Relaxed structures from a DFT study of CH3NH adsorbed on Si-terminated MnP-type RhSi(011) (axes b < a < c)

They can include metastable forms and reference structures, such as a clean host or a free molecule. Learned potentials proposed many of the starting structures, and made any amorphous part.

A slab (CH4NRh48Si48), relaxed in rev-vdW-DF2 with the first 48 atoms held:
102
Lattice="13.2151 0 0 -5.5688 11.9845 0 0 0 25" pbc="T T F"
Si 12.645 1.027 6
Si 5.431 1.414 6
Si 7.949 4.023 6
Si 0.735 4.41 6
Si 3.253 7.019 6
Si 9.255 7.406 6
Si -1.443 10.016 6
Si 4.559 10.403 6
Rh 10.353 0.718 6.726
Rh 1.421 2.201 6.726
Rh 5.657 3.714 6.726
Rh 9.94 5.197 6.726
Rh 0.961 6.71 6.726
Rh 5.244 8.194 6.726
Rh -3.735 9.707 6.726
Rh 0.548 11.19 6.726
Rh 3.475 0.243 6.992
Rh 7.711 1.756 6.992
Rh -1.221 3.239 6.992
Rh 3.015 4.752 6.992
Rh 7.298 6.235 6.992
Rh -1.681 7.748 6.992
Rh 2.602 9.231 6.992
Rh 6.838 10.744 6.992
Si 3.701 2.543 7.718
Si 9.702 2.93 7.718
Si -0.995 5.539 7.718
Si 5.006 5.926 7.718
Si 7.524 8.535 7.718
Si 0.31 8.922 7.718
Si 2.828 11.531 7.718
Si -4.386 11.918 7.718
Si 0.161 2.173 8.795
Si 6.162 2.559 8.795
Si 8.68 5.169 8.795
Si 1.466 5.556 8.795
Si 3.984 8.165 8.795
Si -3.23 8.552 8.795
Si -0.712 11.161 8.795
Si 5.289 11.548 8.795
Rh 6.848 0.35 9.521
Rh 11.084 1.863 9.521
Rh 2.152 3.346 9.521
Rh 6.388 4.859 9.521
Rh -2.544 6.343 9.521
Rh 1.692 7.856 9.521
Rh 5.975 9.339 9.521
Rh -3.004 10.852 9.521
Rh 4.225 1.393 9.716
Rh 8.44 2.921 9.73
Rh -0.471 4.391 9.732
Rh 3.746 5.915 9.731
Rh 8.047 7.387 9.73
Rh -0.953 8.917 9.728
Rh 3.351 10.383 9.73
Rh 7.563 11.909 9.724
Si 9.123 0.709 10.478
Si 1.932 1.075 10.47
Si 4.429 3.7 10.482
Si 10.448 4.077 10.481
Si -0.267 6.705 10.474
Si 5.753 7.077 10.49
Si 8.258 9.71 10.484
Si 1.053 10.072 10.477
Si 5.609 0.469 11.658
Si 11.709 0.785 11.66
Si 0.922 3.452 11.671
Si 7.007 3.795 11.666
Si 9.433 6.449 11.662
Si 2.322 6.786 11.666
Si 4.756 9.456 11.668
Si -2.432 9.808 11.705
Rh 3.316 0.174 12.218
Rh -1.682 7.575 12.244
Rh 6.857 10.562 12.245
Rh 7.71 1.581 12.259
Rh -1.381 3.163 12.256
Rh 3.012 4.57 12.258
Rh 7.131 6.158 12.27
Rh 2.444 9.16 12.252
Rh 0.714 1.148 12.466
Rh 5.016 2.645 12.504
Rh 9.237 4.163 12.503
Rh 0.321 5.637 12.49
Rh 4.544 7.172 12.51
Rh 8.835 8.612 12.452
Rh -0.165 10.156 12.491
Rh 4.142 11.63 12.495
Si 9.94 1.949 13.038
Si 2.707 2.314 13.045
Si 5.235 4.948 13.047
Si -1.98 5.346 13.036
Si 0.543 7.947 13.026
Si 1.832 11.332 13.034
Si 6.554 8.354 13.063
Si -4.144 10.943 13.299
N -3.984 10.783 15.007
H 3.172 0.126 15.323
H -4.596 10.106 15.463
C -2.951 11.335 15.871
H -2.222 10.565 16.181
H -3.387 11.789 16.775

A slab (CH4NRh48Si48), relaxed in rev-vdW-DF2 with the first 48 atoms held:
102
Lattice="13.2151 0 0 -5.5688 11.9845 0 0 0 25" pbc="T T F"
Si 12.645 1.027 6
Si 5.431 1.414 6
Si 7.949 4.023 6
Si 0.735 4.41 6
Si 3.253 7.019 6
Si 9.255 7.406 6
Si -1.443 10.016 6
Si 4.559 10.403 6
Rh 10.353 0.718 6.726
Rh 1.421 2.201 6.726
Rh 5.657 3.714 6.726
Rh 9.94 5.197 6.726
Rh 0.961 6.71 6.726
Rh 5.244 8.194 6.726
Rh -3.735 9.707 6.726
Rh 0.548 11.19 6.726
Rh 3.475 0.243 6.992
Rh 7.711 1.756 6.992
Rh -1.221 3.239 6.992
Rh 3.015 4.752 6.992
Rh 7.298 6.235 6.992
Rh -1.681 7.748 6.992
Rh 2.602 9.231 6.992
Rh 6.838 10.744 6.992
Si 3.701 2.543 7.718
Si 9.702 2.93 7.718
Si -0.995 5.539 7.718
Si 5.006 5.926 7.718
Si 7.524 8.535 7.718
Si 0.31 8.922 7.718
Si 2.828 11.531 7.718
Si -4.386 11.918 7.718
Si 0.161 2.173 8.795
Si 6.162 2.559 8.795
Si 8.68 5.169 8.795
Si 1.466 5.556 8.795
Si 3.984 8.165 8.795
Si -3.23 8.552 8.795
Si -0.712 11.161 8.795
Si 5.289 11.548 8.795
Rh 6.848 0.35 9.521
Rh 11.084 1.863 9.521
Rh 2.152 3.346 9.521
Rh 6.388 4.859 9.521
Rh -2.544 6.343 9.521
Rh 1.692 7.856 9.521
Rh 5.975 9.339 9.521
Rh -3.004 10.852 9.521
Rh 4.225 1.39 9.723
Rh 8.44 2.921 9.731
Rh -0.467 4.391 9.73
Rh 3.744 5.918 9.714
Rh 8.045 7.387 9.731
Rh -0.952 8.914 9.73
Rh 3.351 10.383 9.73
Rh 7.568 11.909 9.729
Si 9.123 0.708 10.481
Si 1.939 1.089 10.485
Si 4.425 3.702 10.468
Si 10.453 4.08 10.476
Si -0.266 6.7 10.475
Si 5.749 7.073 10.485
Si 8.255 9.697 10.487
Si 1.058 10.071 10.48
Si 5.607 0.465 11.662
Si 11.705 0.79 11.661
Si 0.964 3.432 11.703
Si 7 3.792 11.674
Si 9.435 6.463 11.666
Si 2.324 6.791 11.656
Si 4.749 9.454 11.667
Si -2.381 9.798 11.667
Rh 3.304 0.18 12.249
Rh -1.373 3.166 12.25
Rh 3.023 4.589 12.202
Rh 7.711 1.581 12.256
Rh 7.135 6.156 12.261
Rh -1.678 7.577 12.252
Rh 2.447 9.161 12.263
Rh 6.843 10.566 12.265
Rh 0.711 1.165 12.462
Rh 4.995 2.629 12.468
Rh 9.238 4.165 12.492
Rh 0.324 5.631 12.485
Rh 4.547 7.165 12.51
Rh 8.848 8.639 12.507
Rh -0.152 10.158 12.499
Rh 4.145 11.633 12.503
Si 9.944 1.956 13.036
Si -1.976 5.341 13.027
Si 0.55 7.937 13.033
Si 6.543 8.335 13.046
Si 1.84 11.338 13.04
Si 5.215 4.928 13.054
Si -4.14 10.957 13.057
Si 2.71 2.349 13.302
N 2.565 2.586 15.001
H 3.089 3.365 15.399
H 1.25 1.022 15.462
C 1.653 1.934 15.928
H 0.795 2.579 16.184
H 2.168 1.647 16.858

A slab (CH4NRh48Si48), relaxed in rev-vdW-DF2 with the first 48 atoms held:
102
Lattice="13.2151 0 0 -5.5688 11.9845 0 0 0 25" pbc="T T F"
Si 12.645 1.027 6
Si 5.431 1.414 6
Si 7.949 4.023 6
Si 0.735 4.41 6
Si 3.253 7.019 6
Si 9.255 7.406 6
Si -1.443 10.016 6
Si 4.559 10.403 6
Rh 10.353 0.718 6.726
Rh 1.421 2.201 6.726
Rh 5.657 3.714 6.726
Rh 9.94 5.197 6.726
Rh 0.961 6.71 6.726
Rh 5.244 8.194 6.726
Rh -3.735 9.707 6.726
Rh 0.548 11.19 6.726
Rh 3.475 0.243 6.992
Rh 7.711 1.756 6.992
Rh -1.221 3.239 6.992
Rh 3.015 4.752 6.992
Rh 7.298 6.235 6.992
Rh -1.681 7.748 6.992
Rh 2.602 9.231 6.992
Rh 6.838 10.744 6.992
Si 3.701 2.543 7.718
Si 9.702 2.93 7.718
Si -0.995 5.539 7.718
Si 5.006 5.926 7.718
Si 7.524 8.535 7.718
Si 0.31 8.922 7.718
Si 2.828 11.531 7.718
Si -4.386 11.918 7.718
Si 0.161 2.173 8.795
Si 6.162 2.559 8.795
Si 8.68 5.169 8.795
Si 1.466 5.556 8.795
Si 3.984 8.165 8.795
Si -3.23 8.552 8.795
Si -0.712 11.161 8.795
Si 5.289 11.548 8.795
Rh 6.848 0.35 9.521
Rh 11.084 1.863 9.521
Rh 2.152 3.346 9.521
Rh 6.388 4.859 9.521
Rh -2.544 6.343 9.521
Rh 1.692 7.856 9.521
Rh 5.975 9.339 9.521
Rh -3.004 10.852 9.521
Rh 4.223 1.394 9.734
Rh 8.443 2.917 9.734
Rh 3.744 5.911 9.723
Rh 8.043 7.386 9.733
Rh -0.952 8.925 9.716
Rh 3.348 10.381 9.733
Rh 7.567 11.909 9.732
Rh -0.445 4.429 9.807
Si 9.119 0.705 10.485
Si 1.929 1.077 10.481
Si 4.431 3.701 10.477
Si 10.451 4.074 10.492
Si -0.266 6.744 10.47
Si 5.746 7.074 10.479
Si 8.249 9.696 10.476
Si 1.056 10.067 10.496
Si 2.29 6.797 11.625
Si 5.616 0.444 11.671
Si 11.698 0.789 11.667
Si 0.907 3.409 11.675
Si 7.003 3.779 11.663
Si 9.426 6.438 11.661
Si 4.726 9.442 11.666
Si -2.386 9.767 11.657
Rh 3.001 4.559 12.242
Rh -1.685 7.551 12.214
Rh 3.313 0.151 12.259
Rh 7.701 1.566 12.268
Rh -1.402 3.139 12.3
Rh 7.123 6.151 12.258
Rh 2.427 9.14 12.274
Rh 6.83 10.557 12.255
Rh 0.713 1.143 12.507
Rh 5.009 2.627 12.496
Rh 9.223 4.154 12.499
Rh 0.321 5.569 12.456
Rh 4.522 7.146 12.501
Rh 8.828 8.614 12.488
Rh -0.17 10.133 12.511
Rh 4.132 11.616 12.497
Si 2.717 2.321 13.047
Si 5.225 4.937 13.031
Si -1.996 5.344 13.048
Si 6.52 8.328 13.038
Si -4.155 10.915 13.04
Si 9.924 1.933 13.056
Si 1.83 11.308 13.064
Si 0.511 7.935 13.162
N 0.84 6.705 14.435
H 1.843 6.548 14.586
H -0.998 6.686 15.455
C 0.06 6.469 15.656
H 0.153 5.421 15.974
H 0.403 7.126 16.472

A slab (CH4NRh48Si48), relaxed in rev-vdW-DF2 with the first 48 atoms held:
102
Lattice="13.2151 0 0 -5.5688 11.9845 0 0 0 25" pbc="T T F"
Si 12.645 1.027 6
Si 5.431 1.414 6
Si 7.949 4.023 6
Si 0.735 4.41 6
Si 3.253 7.019 6
Si 9.255 7.406 6
Si -1.443 10.016 6
Si 4.559 10.403 6
Rh 10.353 0.718 6.726
Rh 1.421 2.201 6.726
Rh 5.657 3.714 6.726
Rh 9.94 5.197 6.726
Rh 0.961 6.71 6.726
Rh 5.244 8.194 6.726
Rh -3.735 9.707 6.726
Rh 0.548 11.19 6.726
Rh 3.475 0.243 6.992
Rh 7.711 1.756 6.992
Rh -1.221 3.239 6.992
Rh 3.015 4.752 6.992
Rh 7.298 6.235 6.992
Rh -1.681 7.748 6.992
Rh 2.602 9.231 6.992
Rh 6.838 10.744 6.992
Si 3.701 2.543 7.718
Si 9.702 2.93 7.718
Si -0.995 5.539 7.718
Si 5.006 5.926 7.718
Si 7.524 8.535 7.718
Si 0.31 8.922 7.718
Si 2.828 11.531 7.718
Si -4.386 11.918 7.718
Si 0.161 2.173 8.795
Si 6.162 2.559 8.795
Si 8.68 5.169 8.795
Si 1.466 5.556 8.795
Si 3.984 8.165 8.795
Si -3.23 8.552 8.795
Si -0.712 11.161 8.795
Si 5.289 11.548 8.795
Rh 6.848 0.35 9.521
Rh 11.084 1.863 9.521
Rh 2.152 3.346 9.521
Rh 6.388 4.859 9.521
Rh -2.544 6.343 9.521
Rh 1.692 7.856 9.521
Rh 5.975 9.339 9.521
Rh -3.004 10.852 9.521
Rh 4.225 1.395 9.714
Rh 8.44 2.92 9.73
Rh -0.471 4.391 9.731
Rh 3.745 5.914 9.731
Rh 8.047 7.388 9.729
Rh -0.953 8.917 9.73
Rh 3.352 10.384 9.731
Rh 7.563 11.908 9.723
Si 9.124 0.709 10.48
Si 1.929 1.079 10.468
Si 4.428 3.7 10.486
Si 10.449 4.078 10.481
Si -0.268 6.705 10.476
Si 5.752 7.078 10.487
Si 8.253 9.708 10.485
Si 1.056 10.072 10.475
Si 5.616 0.475 11.656
Si 11.711 0.787 11.662
Si 0.925 3.452 11.674
Si 7.009 3.796 11.667
Si 9.436 6.454 11.661
Si 2.322 6.785 11.666
Si 4.757 9.46 11.668
Si -2.426 9.81 11.703
Rh 3.324 0.182 12.202
Rh -1.683 7.579 12.25
Rh 6.854 10.562 12.249
Rh 7.713 1.585 12.263
Rh -1.379 3.164 12.255
Rh 3.013 4.57 12.261
Rh 7.135 6.164 12.264
Rh 2.446 9.161 12.252
Rh 0.716 1.143 12.469
Rh 5.019 2.648 12.51
Rh 9.239 4.167 12.503
Rh 0.321 5.639 12.492
Rh 4.543 7.171 12.508
Rh 8.839 8.626 12.462
Rh -0.162 10.157 12.485
Rh 4.144 11.633 12.499
Si 9.943 1.952 13.04
Si 5.238 4.952 13.046
Si -1.98 5.348 13.036
Si 0.544 7.949 13.027
Si 1.834 11.334 13.033
Si 2.708 2.311 13.053
Si 6.548 8.353 13.057
Si -4.144 10.937 13.302
N -3.863 10.9 15
H 8.531 9.024 15.442
H -3.388 11.707 15.404
C -4.048 9.787 15.918
H -3.09 9.302 16.176
H -4.54 10.113 16.848

A slab (CH4NRh48Si48), relaxed in rev-vdW-DF2 with the first 48 atoms held:
102
Lattice="13.2151 0 0 -5.5688 11.9845 0 0 0 25" pbc="T T F"
Si 12.645 1.027 6
Si 5.431 1.414 6
Si 7.949 4.023 6
Si 0.735 4.41 6
Si 3.253 7.019 6
Si 9.255 7.406 6
Si -1.443 10.016 6
Si 4.559 10.403 6
Rh 10.353 0.718 6.726
Rh 1.421 2.201 6.726
Rh 5.657 3.714 6.726
Rh 9.94 5.197 6.726
Rh 0.961 6.71 6.726
Rh 5.244 8.194 6.726
Rh -3.735 9.707 6.726
Rh 0.548 11.19 6.726
Rh 3.475 0.243 6.992
Rh 7.711 1.756 6.992
Rh -1.221 3.239 6.992
Rh 3.015 4.752 6.992
Rh 7.298 6.235 6.992
Rh -1.681 7.748 6.992
Rh 2.602 9.231 6.992
Rh 6.838 10.744 6.992
Si 3.701 2.543 7.718
Si 9.702 2.93 7.718
Si -0.995 5.539 7.718
Si 5.006 5.926 7.718
Si 7.524 8.535 7.718
Si 0.31 8.922 7.718
Si 2.828 11.531 7.718
Si -4.386 11.918 7.718
Si 0.161 2.173 8.795
Si 6.162 2.559 8.795
Si 8.68 5.169 8.795
Si 1.466 5.556 8.795
Si 3.984 8.165 8.795
Si -3.23 8.552 8.795
Si -0.712 11.161 8.795
Si 5.289 11.548 8.795
Rh 6.848 0.35 9.521
Rh 11.084 1.863 9.521
Rh 2.152 3.346 9.521
Rh 6.388 4.859 9.521
Rh -2.544 6.343 9.521
Rh 1.692 7.856 9.521
Rh 5.975 9.339 9.521
Rh -3.004 10.852 9.521
Rh 4.225 1.393 9.716
Rh 8.44 2.921 9.73
Rh -0.471 4.391 9.732
Rh 3.746 5.915 9.731
Rh 8.047 7.387 9.73
Rh -0.953 8.917 9.728
Rh 3.352 10.383 9.73
Rh 7.563 11.909 9.724
Si 9.123 0.709 10.478
Si 1.932 1.075 10.47
Si 4.429 3.7 10.482
Si 10.448 4.077 10.481
Si -0.267 6.705 10.474
Si 5.753 7.077 10.49
Si 8.258 9.71 10.485
Si 1.054 10.072 10.477
Si 5.609 0.469 11.658
Si 11.709 0.785 11.66
Si 0.923 3.452 11.672
Si 7.007 3.795 11.666
Si 9.433 6.449 11.662
Si 2.322 6.786 11.666
Si 4.757 9.456 11.668
Si -2.432 9.808 11.705
Rh 3.316 0.174 12.218
Rh -1.682 7.576 12.244
Rh 6.857 10.563 12.245
Rh 7.71 1.581 12.259
Rh -1.381 3.163 12.256
Rh 3.012 4.57 12.258
Rh 7.131 6.158 12.27
Rh 2.444 9.161 12.252
Rh 0.714 1.148 12.466
Rh 5.016 2.645 12.504
Rh 9.238 4.163 12.503
Rh 0.321 5.637 12.49
Rh 4.544 7.172 12.51
Rh 8.836 8.613 12.453
Rh -0.165 10.156 12.491
Rh 4.142 11.63 12.496
Si 9.94 1.949 13.038
Si 2.707 2.314 13.045
Si 5.236 4.949 13.047
Si -1.98 5.346 13.036
Si 0.543 7.947 13.027
Si 1.832 11.332 13.034
Si 6.554 8.354 13.063
Si -4.143 10.943 13.3
N -3.985 10.784 15.008
H 3.175 0.124 15.323
H -4.599 10.111 15.464
C -2.954 11.338 15.873
H -2.229 10.568 16.191
H -3.393 11.8 16.772
